Relaxed point defects in Ag2In2SiS6 (Cc)

Each is one defect in a periodic cell, named by the atoms that it adds and removes. Nearby atoms may have rearranged, and its site needn't be the most stable one. Unless it was free, the lattice is the bulk crystal's, which may come from another functional.

One interstitial Be atom (Ag12BeIn12S36Si6, charge +2), loosely relaxed in r2SCAN:
67
Lattice="4.0607 0 -11.5313 -12.2471 0 -0.0029 -6.1235 10.8132 -0.0015" pbc="T T T"
In -3.928 0.454 -11.472
Ag -1.817 4.307 -11.49
Ag -8.146 7.828 -11.468
S -5.898 1.825 -10.843
S -5.917 9.054 -10.849
S 0.404 5.488 -10.708
S -3.77 5.517 -10.272
S 2.337 1.876 -10.244
S -9.917 9.155 -10.168
Ag -6.263 5.103 -9.888
Ag -0.174 1.441 -9.793
Ag -12.428 8.834 -9.79
Si -5.774 1.694 -8.738
Si -5.812 8.891 -8.742
Si -11.887 5.244 -8.609
In -8.996 2.815 -8.178
S -6.933 7.188 -8.153
S -3.756 8.926 -8.202
S -3.759 1.677 -8.106
S -0.822 3.565 -8.119
In -3.057 6.485 -8.125
S -6.944 0.063 -8.043
In -9.128 10.057 -7.989
S -6.636 3.474 -7.922
S -12.859 7.037 -7.934
S -9.898 5.244 -7.787
S -6.692 10.613 -7.845
S -3.984 5.475 -6.056
S -10.135 9.041 -5.95
S -9.834 2.335 -5.862
In -0.03 2.946 -5.86
Ag -4.037 2.959 -5.805
In -6.135 6.772 -5.844
Ag -4.014 9.37 -5.762
In -12.039 10.605 -5.784
Be -9.785 4.543 -5.725
Ag -12.212 7.159 -5.407
S -1.902 1.634 -5.052
S -7.881 5.162 -5.003
S -13.92 9.089 -5.009
S -11.502 5.016 -4.554
S -5.966 8.789 -4.389
S -5.783 1.769 -4.329
Ag -2.649 5.714 -4.004
Ag -8.536 9.259 -4.023
Ag -8.299 1.888 -3.799
Si -1.689 1.867 -2.946
Si -7.818 5.438 -2.871
Si -13.91 9.142 -2.877
S -11.89 1.804 -2.423
S -2.722 3.615 -2.351
S -5.764 5.432 -2.363
S -8.947 7.139 -2.341
In -5.042 7.861 -2.261
S -11.896 9.094 -2.274
In -4.999 0.689 -2.218
In -11.077 4.173 -2.189
S -15.09 10.761 -2.222
S -2.576 0.145 -2.062
S -14.83 7.362 -2.129
S -8.659 3.709 -1.978
S -5.872 1.752 -0.16
S -12.014 5.314 -0.221
S -5.907 8.879 -0.178
Ag -12.124 0.584 -0.049
In -14.121 3.991 -0.032
In -8.074 7.633 -0.04

One interstitial Be atom (Ag12BeIn12S36Si6), loosely relaxed in r2SCAN:
67
Lattice="4.0607 0 -11.5313 -12.2471 0 -0.0029 -6.1235 10.8132 -0.0015" pbc="T T T"
In -10.053 4.301 -11.469
In -3.922 7.557 -11.458
Ag -8.035 8.032 -11.451
In -4.013 0.502 -11.425
Ag -1.983 4.239 -11.42
S -5.95 1.879 -10.709
S 0.203 5.598 -10.733
S -5.741 9.081 -10.658
S -3.845 5.475 -10.104
S -9.881 9.222 -10.103
S -9.903 2.369 -9.942
Ag -12.362 8.537 -9.933
Ag -0.085 1.656 -9.576
Ag -6.377 5.099 -9.586
In -3.057 10.497 -9.168
Si -5.918 1.753 -8.583
Si -11.907 5.345 -8.624
Si -5.959 8.792 -8.565
Be -9.237 3.141 -8.075
S -3.868 1.879 -8.008
S -0.97 3.762 -8.013
S -9.931 5.182 -7.962
S -7.18 7.179 -8.03
In -2.867 6.126 -7.906
In -9.238 10.262 -7.923
S -12.758 10.666 -7.936
S -7.087 3.347 -7.838
S -12.82 7.102 -7.796
S -6.748 10.638 -7.819
S -4.103 8.505 -7.52
S -9.956 2.074 -6.333
In 0.167 3.237 -5.79
S -3.885 5.376 -5.784
In -5.906 6.9 -5.825
S -9.939 9.143 -5.806
Ag -10.078 6.597 -5.72
Ag -4.048 2.872 -5.58
In -12.088 10.356 -5.513
Ag -4.014 10.51 -5.546
S -1.74 1.822 -4.99
S -7.829 5.475 -5.007
S -14.119 9.066 -4.948
Ag -8.359 2.527 -4.468
S -11.918 5.314 -4.409
S -5.88 1.708 -4.295
S -5.782 8.944 -4.348
Ag -2.165 5.748 -3.943
Ag -8.266 9.329 -3.874
Si -1.682 2.019 -2.878
Si -7.787 5.566 -2.898
Si -13.956 9.211 -2.828
S -11.894 1.965 -2.305
In -5.002 7.902 -2.25
S -11.894 9.161 -2.308
S -8.898 0.096 -2.205
S -2.774 3.704 -2.213
S -8.704 3.768 -2.191
In -11.12 4.386 -2.241
S -5.791 5.504 -2.21
S -8.921 7.229 -2.214
In -5.057 0.784 -2.133
S -2.604 0.281 -2.03
S -14.816 7.435 -2.009
S -11.929 5.475 -0.157
S -5.908 8.974 -0.179
Ag -12.241 0.874 -0.008
S -5.882 1.727 -0.001

One interstitial Be atom (Ag12BeIn12S36Si6, charge +1, atomic moments summing to 0.7 μB), loosely relaxed in r2SCAN:
67
Lattice="4.0607 0 -11.5313 -12.2471 0 -0.0029 -6.1235 10.8132 -0.0015" pbc="T T T"
In -3.982 7.559 -11.454
Ag -8.036 8.001 -11.481
In -4.027 0.502 -11.449
In -10.03 4.199 -11.442
Ag -1.994 4.264 -11.429
S -5.976 1.879 -10.72
S 0.232 5.523 -10.736
S -5.766 9.142 -10.694
S -3.839 5.492 -10.095
S -9.857 9.231 -10.117
Ag -12.285 8.441 -10.005
S -9.956 2.255 -9.81
Ag -0.213 1.672 -9.574
Ag -6.369 5.061 -9.605
In -2.858 10.561 -9.207
Si -5.931 1.769 -8.595
Si -11.884 5.333 -8.622
Si -5.891 8.884 -8.594
S -3.894 1.864 -7.996
Be -9.238 3.122 -7.987
S -0.977 3.785 -7.984
S -9.895 5.171 -7.992
S -6.988 7.195 -8.012
S -12.799 10.67 -7.963
In -2.818 6.147 -7.926
In -9.222 10.259 -7.933
S -7.091 3.347 -7.822
S -12.773 7.116 -7.82
S -3.911 8.74 -7.753
S -6.742 10.664 -7.779
S -9.959 2.086 -6.263
In 0.149 3.237 -5.762
S -3.864 5.486 -5.792
S -9.962 9.125 -5.839
Ag -10.11 6.579 -5.744
In -5.978 6.841 -5.734
Ag -4.069 2.97 -5.592
In -12.1 10.333 -5.481
Ag -16.255 10.512 -5.518
S -1.783 1.842 -5.002
S -7.883 5.43 -4.988
S -14.14 9.05 -4.954
Ag -8.354 2.474 -4.385
S -11.93 5.315 -4.388
S -5.788 8.94 -4.375
S -5.868 1.708 -4.313
Ag -2.171 5.731 -3.887
Ag -8.293 9.336 -3.912
Si -1.704 2.005 -2.891
Si -7.813 5.56 -2.874
Si -13.975 9.21 -2.833
S -11.91 1.956 -2.323
In -5.007 7.922 -2.257
S -11.909 9.164 -2.327
S -8.927 0.095 -2.22
S -2.791 3.677 -2.182
In -11.121 4.383 -2.228
S -5.802 5.53 -2.222
S -8.943 7.234 -2.221
In -5.064 0.786 -2.137
S -8.709 3.767 -2.136
S -2.609 0.262 -2.042
S -14.831 7.446 -1.986
Ag -12.24 0.813 -0.084
S -11.946 5.434 -0.126
S -5.929 8.948 -0.136
S -5.913 1.751 -0.026
